Relaxed structures from a DFT study of these cases:
- an In vacancy with added H near the interface of amorphous Al2O3 on amorphous In3GaZn2O8
- an In vacancy near the interface of amorphous Al2O3 on amorphous In3GaZn2O8

They can include metastable forms and reference structures, such as a clean host or a free molecule. Learned potentials proposed many of the starting structures, and made any amorphous part.

A periodic cell (Al52Ga10HIn29O158Zn20, charge -1, net moment 1 μB), relaxed in r2SCAN:
270
Lattice="11 0 0 0 11 0 0 0 26.1985" pbc="T T T"
O 7.529 9.462 0.248
O 0.361 10.113 0.202
In 8.284 3.516 0.326
In 2.537 3.758 0.623
O 5.557 7.131 0.611
Zn 3.569 0.368 0.781
Zn 6.916 0.216 0.852
O 9.234 5.195 1
O 5.952 3.18 1.147
Ga 5.73 5.24 1.057
In 3.482 7.46 1.109
In 9.385 9.134 1.119
O 1.329 7.756 1.174
O 3.847 5.22 1.413
In 0.094 6.051 1.434
Zn 0.032 2.47 1.6
O 9.163 2.273 1.711
O 3.268 9.697 1.738
O 3.274 2.062 1.911
Zn 1.331 9.743 1.964
O 1.024 4.016 2.272
O 9.41 7.508 2.437
O 5.824 0.123 2.451
O 0.847 0.836 2.553
O 8.822 10.562 2.567
Zn 8.446 5.727 2.703
In 5.315 2.135 2.809
O 6.516 5.631 2.76
O 3.929 7.278 3.168
Zn 4.107 5.201 3.418
Ga 10.312 0.138 3.487
Ga 2.321 1.58 3.478
Zn 8.84 2.761 3.534
O 0.547 6.54 3.625
O 0.214 9.477 3.621
In 4.266 9.488 3.583
O 7.143 1.983 3.954
O 9.422 4.532 4.025
Ga 10.155 7.751 4.148
O 4.703 3.549 4.2
O 6.14 8.934 4.195
In 7.241 10.72 4.185
O 3.533 0.41 4.282
In 0.63 4.46 4.329
Zn 2.294 7.149 4.288
O 10.016 1.527 4.6
In 6.396 6.9 4.587
O 2.644 5.319 4.821
O 1.754 2.617 4.888
O 8.508 7.157 5.047
O 2.922 8.744 5.213
Zn 1.147 9.512 5.375
In 6.3 2.906 5.645
O 8.808 10.178 5.598
O 6.824 5.023 5.696
O 10.815 8.137 5.905
O 6.299 0.506 5.996
Zn 4.271 0.539 6.079
In 8.938 5.031 6.081
In 3.135 3.967 6.233
O 0.095 4.889 6.315
O 5.137 6.976 6.292
In 9.158 1.066 6.478
Zn 1.201 1.618 6.529
O 4.495 2.425 6.615
O 8.141 2.976 6.732
O 1.22 10.687 6.849
In 8.834 8.441 6.902
Zn 0.367 6.618 7.092
In 3.844 8.291 7.141
Zn 5.851 5.529 7.353
O 10.632 1.951 7.54
O 4.265 10.32 7.629
O 2.115 2.895 7.73
O 9.36 6.468 7.668
O 1.758 7.812 7.89
In 6.399 10.772 8.023
O 4.166 4.784 8.107
O 7.127 8.747 8.082
Ga 0.947 9.537 8.233
O 8.336 0.571 8.364
In 4.01 2.633 8.715
In 7.775 2.81 8.849
O 10.174 9.238 8.783
O 5.941 1.751 8.906
O 6.858 4.824 8.882
In 0.38 3.051 9.09
Zn 8.608 5.657 9.277
O 4.237 8.056 9.283
O 9.458 3.893 9.685
Zn 2.372 7.54 9.866
O 1.771 9.736 9.87
In 3.905 10.177 9.937
O 3.224 1.17 9.981
In 9.299 0.103 10.128
In 4.841 5.314 10.143
In 6.499 8.232 10.073
O 6.024 10.283 10.18
Ga 10.191 8.134 10.336
O 10.845 1.406 10.423
O 1.806 3.816 10.367
O 8.577 7.263 10.41
O 0.598 7.018 10.605
O 4.651 3.32 10.713
Zn 1.513 0.511 10.756
O 7.97 1.685 10.847
Zn 5.967 1.626 10.913
O 3.167 6.247 11.068
O 6.142 6.512 11.131
Ga 3.005 2.874 11.518
O 9.902 9.583 11.528
In 9.292 2.942 11.808
In 1.345 5.383 11.807
O 3.636 9.893 12.036
Zn 7.89 6.376 12.084
O 2.078 1.52 12.328
O 10.88 4.011 12.428
O 8.05 4.54 12.572
H 5.368 8.033 12.564
O 6.13 8.639 12.598
O 5.315 1.363 12.69
O 3.002 4.321 12.763
Zn 5.29 10.448 12.909
O 10.007 1.456 13.333
Ga 9.93 9.001 13.299
O 8.64 7.648 13.436
In 2.542 9.15 13.547
Ga 0.847 1.404 13.638
O 0.602 8.29 13.725
Zn 4.109 5.445 13.853
O 0.917 5.636 14.039
O 3.634 7.356 14.008
O 5.67 4.172 14.13
Ga 5.767 2.316 14.154
Al 10.976 4.187 14.164
Al 7.558 4.292 14.241
O 1.351 10.831 14.418
O 7.603 2.508 14.5
In 7.062 8.465 14.547
O 6.271 10.389 14.641
O 0.941 2.854 14.772
O 9.419 9.962 14.81
O 9.458 4.493 15.03
Al 0.715 7.043 14.985
In 9.066 1.137 15.192
O 7.318 5.739 15.373
O 3.038 9.302 15.66
O 5.189 1.627 15.837
O 10.173 7.248 15.868
Al 3.659 7.588 15.857
O 4.063 5.739 15.979
Al 8.989 5.933 15.993
O 5.633 7.664 15.959
Al 1.781 10.47 16.113
Al 6.072 0.096 16.213
O 1.917 6.849 16.224
Al 9.739 8.972 16.279
O 2.926 3.468 16.428
Al 5.782 5.822 16.398
Al 1.231 2.618 16.546
O 8.061 8.517 16.615
O 7.745 0.433 16.745
O 10.352 2.03 16.706
Al 2.426 5.158 16.668
O 2.003 1.05 16.831
Al 4.498 2.873 16.935
O 0.287 9.686 16.895
O 0.576 4.293 17.085
O 5.745 4.146 17.223
Al 9.779 3.557 17.422
O 5.472 9.879 17.37
Al 6.531 8.299 17.471
O 8.882 5.136 17.567
O 8.035 2.866 17.868
O 3.862 7.754 17.87
O 6.622 6.397 17.973
Al 7.256 4.432 18.132
O 2.593 10.229 18.249
Al 7.889 1.2 18.327
Al 4.092 9.405 18.348
O 4.207 1.958 18.409
O 2.52 5.303 18.44
Al 0.833 9.605 18.63
Al 2.529 1.081 18.661
O 1.408 2.532 18.761
Al 2.694 6.96 18.922
Al 1.079 4.362 19.041
O 1.304 7.985 19.145
O 6.466 0.589 19.2
O 10.182 3.475 19.231
O 6.804 8.563 19.235
O 10.137 9.082 19.257
O 9.304 0.856 19.35
Al 10.869 1.826 19.517
O 0.016 5.738 19.49
O 0.759 0.18 19.551
Al 7.194 6.83 19.677
Al 5.043 1.534 19.938
O 7.477 4.734 19.891
Al 10.65 7.437 19.908
Al 9.41 5.037 19.989
O 8.899 6.815 20.05
O 4.526 9.375 20.153
Al 6.368 10.002 20.299
Al 9.465 10.335 20.258
O 3.33 0.884 20.394
O 3.414 6.795 20.529
O 5.864 2.851 20.931
O 1.836 4.288 20.864
O 5.912 6.413 20.862
O 7.961 10.2 21.089
O 0.423 1.893 21.263
Al 6.099 4.661 21.295
Al 4.798 7.78 21.289
Al 0.934 0.18 21.437
O 5.541 0.375 21.411
Al 3.769 10.493 21.486
Al 2.921 5.492 21.598
O 0.137 7.44 21.625
O 2.062 9.825 21.559
O 9.76 4.662 21.701
O 10.396 10.395 21.739
O 6.149 8.782 21.978
Al 1.367 3.088 22.064
O 4.34 4.58 22.186
Al 6.419 1.721 22.256
Al 1.686 8.149 22.393
Al 0.113 5.766 22.544
O 3.609 8.268 22.589
O 8.109 2.181 22.687
Al 7.551 9.523 22.662
O 7.144 4.802 22.816
O 1.895 6.303 22.776
Al 8.718 3.919 22.918
O 2.756 2.396 22.977
O 0.66 4.051 23.305
O 3.945 10.899 23.315
O 0.979 0.412 23.448
Al 10.458 9.995 23.439
Al 4.11 3.41 23.505
O 8.981 8.882 23.481
O 7.02 0.004 23.634
O 5.555 2.382 23.677
Al 2.616 0.864 23.882
O 10.034 5.965 23.922
O 0.736 8.794 23.875
O 4.994 6.405 24.076
Al 8.355 1.26 24.234
Al 6.542 5.729 24.23
Al 4.11 7.861 24.214
Al 5.366 10.753 24.374
Al 9.267 7.391 24.468
O 9.786 0.291 24.571
O 9.283 3.467 24.562
O 7.552 7.085 24.831
O 5.349 9.053 24.825
Al 10.995 3.995 24.918
O 3.981 3.395 25.284
Al 0.48 0.671 25.362
O 2.792 8.031 25.356
O 2.308 0.718 25.568
Al 5.649 2.577 25.6
O 6.568 4.575 25.571
Al 0.997 8.433 25.647
O 7.422 1.758 25.657
O 5.148 0.747 25.831
O 0.365 2.41 25.826
Al 6.531 8.177 25.825
O 10.227 7.835 25.868
O 1.016 5.003 25.969

A periodic cell (Al52Ga10HIn29O158Zn20), relaxed in r2SCAN:
270
Lattice="11 0 0 0 11 0 0 0 26.1985" pbc="T T T"
O 0.361 10.128 0.202
In 8.301 3.507 0.315
O 7.528 9.457 0.253
In 2.537 3.768 0.613
O 5.575 7.121 0.62
Zn 6.891 0.203 0.85
Zn 3.557 0.383 0.774
O 9.241 5.191 1.003
Ga 5.735 5.231 1.06
In 3.496 7.466 1.106
In 9.39 9.152 1.115
O 5.952 3.178 1.159
O 1.344 7.774 1.182
O 3.852 5.222 1.421
In 0.095 6.075 1.423
Zn 0.038 2.492 1.581
O 9.173 2.27 1.715
O 3.274 9.713 1.736
O 3.284 2.074 1.919
Zn 1.336 9.75 1.958
O 1.033 4.022 2.277
O 9.406 7.52 2.435
O 5.829 0.117 2.477
O 0.852 0.852 2.549
O 8.823 10.565 2.58
Zn 8.447 5.735 2.694
In 5.314 2.141 2.821
O 6.515 5.625 2.781
O 3.949 7.299 3.17
Zn 4.113 5.21 3.413
Ga 10.319 0.159 3.474
Ga 2.322 1.588 3.472
Zn 8.849 2.77 3.529
O 0.55 6.558 3.621
O 0.217 9.493 3.622
In 4.28 9.512 3.57
O 7.148 1.998 3.953
O 9.42 4.541 4.029
Ga 10.159 7.767 4.138
O 4.702 3.558 4.235
In 7.252 10.728 4.187
O 3.544 0.432 4.287
In 0.633 4.481 4.319
Zn 2.301 7.168 4.268
O 6.126 8.953 4.27
O 10.025 1.535 4.609
In 6.395 6.907 4.582
O 2.647 5.336 4.814
O 1.768 2.624 4.894
O 8.508 7.162 5.046
O 2.918 8.765 5.209
Zn 1.145 9.535 5.372
O 8.809 10.189 5.611
In 6.321 2.901 5.655
O 6.827 5.032 5.737
O 10.818 8.151 5.9
O 6.325 0.542 6.009
Zn 4.293 0.551 6.073
In 8.952 5.043 6.077
In 3.171 3.944 6.171
O 0.104 4.905 6.309
O 5.109 6.933 6.286
In 9.172 1.071 6.481
Zn 1.201 1.652 6.531
O 4.516 2.43 6.65
O 8.159 2.987 6.75
O 1.163 10.724 6.848
In 8.84 8.445 6.887
Zn 0.38 6.632 7.076
In 3.849 8.307 7.112
Zn 5.838 5.523 7.362
O 10.636 2.043 7.511
O 4.284 10.329 7.613
O 2.117 2.932 7.723
O 9.37 6.478 7.665
O 1.757 7.837 7.877
O 7.113 8.751 8.036
In 6.413 10.787 8.025
O 4.174 4.792 8.131
Ga 0.933 9.551 8.229
O 8.352 0.596 8.373
In 4.001 2.643 8.736
O 10.164 9.252 8.779
O 5.942 1.76 8.935
In 7.779 2.812 8.86
O 6.846 4.847 8.882
In 0.388 3.089 9.114
O 4.249 8.068 9.24
Zn 8.622 5.661 9.261
O 9.453 3.903 9.689
Zn 2.347 7.562 9.84
O 3.238 1.136 9.944
O 1.781 9.731 9.862
In 3.928 10.162 9.925
In 6.492 8.205 10.001
In 9.29 0.11 10.15
In 4.761 5.333 10.184
O 6.051 10.254 10.185
Ga 10.178 8.141 10.325
O 10.861 1.401 10.375
O 1.846 3.821 10.372
O 8.559 7.271 10.388
O 0.57 7.009 10.577
Zn 1.528 0.523 10.718
O 4.637 3.32 10.745
Zn 5.962 1.648 10.932
O 7.968 1.695 10.861
O 3.13 6.325 11.043
O 6.143 6.513 11.108
O 9.9 9.588 11.522
Ga 3 2.902 11.593
In 9.284 2.956 11.827
In 1.386 5.406 11.831
O 3.657 9.892 12.04
Zn 7.895 6.383 12.07
O 2.075 1.494 12.307
O 10.896 4.014 12.403
O 8.028 4.547 12.549
O 5.314 1.325 12.698
H 5.232 7.99 12.658
O 6.018 8.568 12.664
O 2.959 4.278 12.847
Zn 5.303 10.416 12.925
O 10.011 1.446 13.315
Ga 9.926 9.015 13.297
O 8.617 7.677 13.398
In 2.531 9.152 13.546
Ga 0.85 1.394 13.632
O 0.596 8.293 13.714
Zn 4.067 5.38 13.912
O 0.902 5.646 14.033
O 3.616 7.332 14.004
O 5.671 4.15 14.127
Al 10.979 4.187 14.144
Ga 5.772 2.299 14.162
Al 7.558 4.292 14.227
O 1.362 10.828 14.419
O 7.612 2.499 14.47
In 7.057 8.43 14.565
O 6.293 10.381 14.626
O 0.931 2.847 14.764
O 9.425 9.966 14.812
O 9.445 4.5 14.978
Al 0.704 7.05 14.982
In 9.069 1.135 15.187
O 7.311 5.749 15.351
O 3.044 9.295 15.644
O 5.188 1.613 15.834
O 10.155 7.247 15.852
Al 3.651 7.583 15.866
O 4.057 5.728 15.967
Al 8.988 5.916 15.975
O 5.62 7.654 15.964
Al 1.788 10.464 16.124
Al 6.075 0.084 16.209
O 1.911 6.845 16.216
Al 9.732 8.972 16.282
O 2.922 3.465 16.42
Al 5.782 5.815 16.399
Al 1.226 2.615 16.542
O 8.049 8.521 16.608
O 7.745 0.429 16.738
O 10.346 2.032 16.696
Al 2.399 5.148 16.671
O 1.998 1.049 16.827
Al 4.492 2.865 16.933
O 0.287 9.675 16.892
O 0.572 4.292 17.077
O 5.746 4.139 17.211
Al 9.775 3.544 17.442
O 5.469 9.868 17.36
O 8.874 5.117 17.54
Al 6.526 8.29 17.477
O 8.032 2.852 17.877
O 3.854 7.748 17.862
O 6.623 6.39 17.969
Al 7.255 4.419 18.132
O 2.59 10.219 18.223
Al 7.887 1.185 18.331
O 4.204 1.95 18.404
O 2.515 5.299 18.437
Al 4.092 9.399 18.351
Al 0.829 9.597 18.63
Al 2.522 1.074 18.661
O 1.402 2.528 18.756
Al 2.693 6.954 18.926
Al 1.081 4.356 19.054
O 1.303 7.978 19.148
O 6.463 0.572 19.199
O 10.179 3.468 19.242
O 6.803 8.554 19.235
O 9.307 0.844 19.348
O 10.136 9.076 19.256
O 0.769 0.175 19.547
Al 10.87 1.817 19.524
O 0.013 5.729 19.497
Al 7.194 6.821 19.678
Al 5.04 1.522 19.935
O 7.481 4.728 19.889
Al 10.65 7.431 19.914
Al 9.409 5.032 20.011
O 8.899 6.809 20.052
O 4.524 9.366 20.15
Al 6.369 9.99 20.308
Al 9.463 10.325 20.263
O 3.331 0.869 20.387
O 3.42 6.786 20.526
O 5.862 2.842 20.926
O 1.841 4.28 20.861
O 5.912 6.403 20.86
O 7.962 10.191 21.096
O 0.427 1.886 21.264
Al 6.093 4.652 21.296
Al 4.801 7.77 21.287
Al 0.937 0.173 21.439
O 5.538 0.365 21.415
Al 3.769 10.481 21.492
Al 2.927 5.484 21.597
O 0.136 7.431 21.631
O 2.062 9.818 21.561
O 9.751 4.668 21.725
O 10.4 10.387 21.739
O 6.153 8.77 21.972
Al 1.374 3.08 22.066
O 4.343 4.572 22.188
Al 6.409 1.715 22.253
Al 1.69 8.144 22.396
Al 0.129 5.761 22.551
O 3.616 8.266 22.587
O 8.103 2.154 22.691
Al 7.557 9.502 22.666
O 7.139 4.784 22.814
O 1.909 6.303 22.773
Al 8.702 3.885 22.911
O 2.764 2.387 22.972
O 0.678 4.054 23.3
O 3.942 10.889 23.324
Al 10.465 9.991 23.441
O 0.977 0.409 23.45
Al 4.112 3.404 23.507
O 8.992 8.866 23.486
O 7.018 10.976 23.644
O 5.555 2.371 23.68
Al 2.614 0.861 23.884
O 0.743 8.792 23.879
O 10.11 5.962 23.975
O 5.004 6.398 24.082
Al 8.332 1.219 24.235
Al 6.55 5.715 24.232
Al 4.116 7.853 24.211
Al 5.362 10.74 24.382
Al 9.29 7.38 24.48
O 9.783 0.286 24.572
O 9.277 3.501 24.557
O 7.571 7.066 24.832
O 5.356 9.039 24.828
Al 10.979 4.065 24.902
O 3.987 3.395 25.287
Al 0.47 0.698 25.357
O 2.801 8.031 25.357
O 2.299 0.745 25.571
Al 5.655 2.579 25.604
O 6.57 4.56 25.575
Al 1.008 8.442 25.65
O 7.423 1.751 25.659
O 5.151 0.74 25.84
O 0.352 2.443 25.812
Al 6.544 8.162 25.821
O 10.239 7.838 25.886
O 1.03 5.027 25.976

A periodic cell (Al52Ga10HIn29O158Zn20, charge +1, net moment 1 μB), relaxed in r2SCAN:
270
Lattice="11 0 0 0 11 0 0 0 26.1985" pbc="T T T"
O 0.327 10.076 0.215
O 7.538 9.486 0.253
In 8.228 3.534 0.405
O 5.529 7.162 0.607
In 2.547 3.755 0.658
Zn 6.945 0.254 0.826
Zn 3.588 0.353 0.78
O 9.215 5.201 1.003
Ga 5.721 5.278 1.058
In 3.461 7.468 1.117
In 9.398 9.129 1.087
O 5.965 3.205 1.16
O 1.314 7.743 1.167
O 3.845 5.228 1.429
In 0.086 6.036 1.423
Zn 0.042 2.416 1.644
O 9.171 2.253 1.706
O 3.268 9.689 1.747
O 3.286 2.046 1.918
Zn 1.331 9.739 1.968
O 1.027 3.983 2.278
O 5.852 0.134 2.437
O 9.455 7.505 2.402
O 0.855 0.793 2.587
O 8.851 10.547 2.57
Zn 8.45 5.757 2.708
In 5.322 2.139 2.809
O 6.519 5.653 2.763
O 3.95 7.278 3.174
Zn 4.122 5.208 3.43
Ga 2.335 1.551 3.479
Zn 8.867 2.769 3.522
Ga 10.304 0.101 3.554
O 0.58 6.519 3.616
O 0.24 9.451 3.637
In 4.29 9.483 3.572
O 7.162 2.007 3.945
O 9.44 4.542 4.014
Ga 10.212 7.747 4.106
In 7.261 10.732 4.142
O 4.708 3.549 4.222
O 6.157 8.953 4.223
O 3.572 0.407 4.284
In 0.65 4.445 4.33
Zn 2.321 7.138 4.295
O 10.053 1.565 4.601
In 6.406 6.915 4.58
O 2.651 5.306 4.837
O 1.782 2.595 4.892
O 8.547 7.164 4.998
O 2.951 8.743 5.21
Zn 1.185 9.514 5.373
O 8.903 10.226 5.513
In 6.321 2.922 5.632
O 6.848 5.037 5.714
O 10.869 8.113 5.892
O 6.362 0.53 5.985
In 8.96 5.057 6.047
Zn 4.313 0.538 6.067
In 3.168 3.906 6.194
O 0.104 4.857 6.33
O 5.135 6.95 6.263
In 9.139 1.109 6.453
Zn 1.201 1.583 6.505
O 4.543 2.404 6.648
O 8.139 3.016 6.776
In 8.911 8.47 6.79
O 1.293 10.661 6.869
Zn 0.409 6.592 7.074
In 3.883 8.301 7.108
Zn 5.837 5.519 7.346
O 10.648 1.89 7.547
O 9.376 6.495 7.637
O 4.306 10.339 7.648
O 2.133 2.846 7.722
O 1.799 7.79 7.891
O 7.176 8.808 7.873
In 6.415 10.816 8.005
O 4.168 4.742 8.096
Ga 0.985 9.504 8.234
O 8.336 0.599 8.354
In 3.994 2.606 8.737
O 10.206 9.241 8.782
In 7.75 2.83 8.862
O 5.941 1.743 8.953
In 0.395 3.048 9.048
O 6.795 4.958 9.003
Zn 8.677 5.631 9.204
O 4.418 8.008 9.183
O 9.46 3.885 9.662
In 6.543 8.147 9.725
Zn 2.304 7.487 9.835
O 1.855 9.687 9.876
In 3.992 10.089 9.939
In 9.296 0.102 10.095
O 3.319 1.11 10.074
In 4.743 5.315 10.109
O 6.112 10.149 10.24
O 8.494 7.258 10.34
Ga 10.168 8.095 10.299
O 10.845 1.408 10.412
O 1.867 3.656 10.38
Zn 1.501 0.502 10.626
O 0.491 6.91 10.584
O 4.67 3.322 10.75
O 7.97 1.7 10.853
Zn 5.983 1.716 10.952
O 3.162 6.292 11.024
O 6.046 6.683 11.24
O 9.883 9.572 11.479
Ga 3.049 2.697 11.568
In 9.313 2.941 11.782
In 1.484 5.286 11.769
H 5.404 7.063 11.889
Zn 7.961 6.346 12.014
O 3.787 9.69 12.095
O 2.103 1.242 12.354
O 10.881 4.028 12.399
O 7.997 4.546 12.537
O 5.334 1.369 12.734
O 2.868 4 12.878
Zn 5.209 10.497 13.001
O 9.999 1.422 13.284
O 8.42 7.817 13.268
Ga 9.837 9.076 13.255
O 5.1 7.613 13.423
In 2.318 9.595 13.466
Ga 0.816 1.485 13.597
O 0.57 8.403 13.659
O 0.945 5.709 13.976
O 3.908 7.508 13.975
Al 10.988 4.267 14.118
Ga 5.905 2.227 14.215
Al 7.606 4.303 14.24
O 5.733 4.056 14.26
Zn 3.874 4.578 14.279
O 7.714 2.501 14.5
O 6.228 10.228 14.6
O 1.228 10.966 14.575
In 6.995 8.274 14.663
O 0.892 2.904 14.754
O 9.391 9.965 14.813
O 9.44 4.584 14.938
Al 0.699 7.127 14.897
In 9.148 1.122 15.197
O 7.3 5.832 15.328
O 2.989 9.305 15.524
O 10.145 7.289 15.771
O 5.23 1.55 15.854
O 4.029 5.769 15.892
Al 8.986 5.959 15.984
Al 3.648 7.649 15.992
O 1.927 6.904 16.117
O 5.566 7.654 16.092
Al 6.1 0.009 16.204
Al 1.802 10.494 16.229
O 2.985 3.52 16.304
Al 9.72 8.995 16.283
Al 5.76 5.814 16.41
Al 1.223 2.644 16.514
O 8.044 8.479 16.629
O 7.764 0.394 16.715
O 10.372 2.055 16.703
Al 2.339 5.188 16.666
O 2.049 1.12 16.84
Al 4.514 2.838 16.932
O 0.265 9.694 16.915
O 0.611 4.333 17.021
O 5.738 4.147 17.195
Al 9.76 3.548 17.441
O 5.458 9.846 17.379
O 8.865 5.121 17.516
Al 6.535 8.272 17.549
O 8.022 2.854 17.852
O 3.783 7.78 17.885
O 6.615 6.372 17.994
Al 7.244 4.425 18.144
O 2.574 10.226 18.135
Al 7.88 1.181 18.314
O 4.205 1.997 18.425
O 2.509 5.333 18.421
Al 4.081 9.425 18.398
Al 2.521 1.117 18.684
Al 0.8 9.617 18.655
O 1.412 2.579 18.754
Al 2.668 6.967 18.991
Al 1.088 4.381 19.085
O 6.454 0.575 19.172
O 10.187 3.49 19.209
O 1.292 8.008 19.169
O 9.314 0.856 19.323
O 6.795 8.541 19.28
O 10.118 9.098 19.269
O 0.007 5.762 19.444
O 0.8 0.212 19.526
Al 10.873 1.838 19.518
Al 7.186 6.795 19.724
O 7.489 4.74 19.89
Al 10.632 7.449 19.926
Al 5.059 1.543 19.962
Al 9.415 5.042 19.992
O 8.897 6.815 20.053
O 4.503 9.367 20.16
Al 6.351 10.001 20.332
Al 9.439 10.352 20.27
O 3.333 0.87 20.368
O 3.403 6.788 20.57
O 1.814 4.318 20.89
O 5.896 6.393 20.887
O 5.883 2.841 20.961
O 7.943 10.233 21.097
O 0.426 1.907 21.249
Al 6.093 4.638 21.345
Al 4.8 7.768 21.341
O 5.532 0.38 21.394
Al 0.933 0.197 21.46
O 2.05 9.832 21.54
Al 3.763 10.496 21.499
O 0.124 7.438 21.634
O 9.819 4.642 21.658
Al 2.909 5.5 21.663
O 10.391 10.412 21.729
O 6.144 8.802 21.977
Al 1.335 3.104 22.089
O 4.327 4.574 22.212
Al 6.474 1.689 22.314
Al 1.669 8.169 22.408
Al 0.081 5.77 22.556
O 3.588 8.297 22.598
O 8.137 2.295 22.695
Al 7.524 9.587 22.688
O 7.15 4.86 22.837
O 1.858 6.313 22.819
O 2.729 2.411 22.994
Al 8.78 4.09 22.988
O 0.619 4.053 23.344
O 3.946 10.923 23.305
O 0.979 0.427 23.423
Al 10.424 10.017 23.436
Al 4.101 3.399 23.524
O 8.952 8.912 23.486
O 6.988 0.096 23.578
O 5.55 2.394 23.691
O 9.787 5.897 23.792
Al 2.61 0.865 23.885
O 0.714 8.819 23.869
O 4.967 6.45 24.039
Al 6.508 5.772 24.241
Al 4.102 7.913 24.228
Al 8.512 1.515 24.274
Al 9.207 7.39 24.44
Al 5.373 10.81 24.369
O 9.802 0.332 24.575
O 9.312 3.359 24.605
O 7.507 7.126 24.849
O 5.345 9.103 24.826
Al 0.041 3.855 24.979
O 3.966 3.391 25.303
Al 0.495 0.614 25.381
O 2.776 8.046 25.356
O 2.313 0.619 25.561
Al 5.649 2.594 25.603
O 6.545 4.611 25.576
Al 0.983 8.415 25.637
O 7.424 1.795 25.662
O 5.152 0.774 25.843
O 10.229 7.78 25.813
Al 6.511 8.224 25.842
O 0.428 2.337 25.874
O 0.991 4.963 25.973
